Relaxed structures: F-43m AlAs(110) on P4mm BaTiO3(110)

1 cell of AlAs(110) on 1 of BaTiO3(110), with [1-10] along [001]; the film is strained by +0.8% and −0.8% in the plane and +0.2% along its normal. The learned potential PET-MAD placed the film on the substrate, for up to three pairs of terminations. DFT then relaxed up to 6 Å on each side of the interface, with the rest of the substrate held and the rest of the film rigid, and the same atoms of each slab alone.

The strained slab of F-43m AlAs(110) alone (9 Al and 9 As atoms), relaxed in r2SCAN+rVV10:
18
Lattice="4.0379 0 0 0 5.6231 0 0 0 30.24" pbc="T T F"
As 3.879 4.014 6.881
Al 1.858 2.872 7.564
Al 3.884 5.238 9.006
As 1.864 1.021 9.121
Al 1.859 2.453 11.125
As 3.879 3.864 11.084
As 1.859 1.026 13.109
Al 3.877 5.247 13.109
Al 1.858 2.436 15.117
As 3.878 3.837 15.117
As 1.859 1.026 17.126
Al 3.877 5.247 17.125
Al 1.861 2.454 19.11
As 3.881 3.867 19.153
As 1.864 1.018 21.116
Al 3.884 5.236 21.233
Al 1.858 2.868 22.675
As 3.879 4.009 23.359
